Relaxed surfaces of Zn3BeTe4 (P-43m)

Miller indices refer to the conventional cell with roughly a = 6.1 Å. A slab's termination, or an adsorbate's site, needn't be the most stable one. Unless it was free, the lattice is the bulk crystal's, which may come from another functional.

A (110) slab (3 Be, 12 Te and 9 Zn atoms), relaxed in r2SCAN+rVV10:
24
Lattice="5.9722 0 0 0 8.446 0 0 0 26.9289" pbc="T T F"
Te 1.061 4.207 6.943
Zn 2.893 2.915 7.805
Te 4.43 6.113 8.981
Be 0.118 4.282 9.148
Te 4.711 2.111 9.317
Zn 5.692 8.148 9.695
Te 1.491 4.2 11.24
Zn 3.154 6.232 11.257
Zn 3.043 2.104 11.365
Te 1.547 8.37 11.475
Te 4.618 1.962 13.464
Zn 0.096 4.173 13.464
Te 4.612 6.361 13.464
Be 0.075 8.366 13.464
Te 1.547 8.37 15.454
Zn 3.043 2.104 15.564
Te 1.491 4.2 15.689
Zn 3.154 6.232 15.672
Zn 5.692 8.148 17.234
Te 4.711 2.111 17.612
Be 0.118 4.282 17.781
Te 4.43 6.113 17.948
Zn 2.893 2.915 19.124
Te 1.061 4.207 19.986
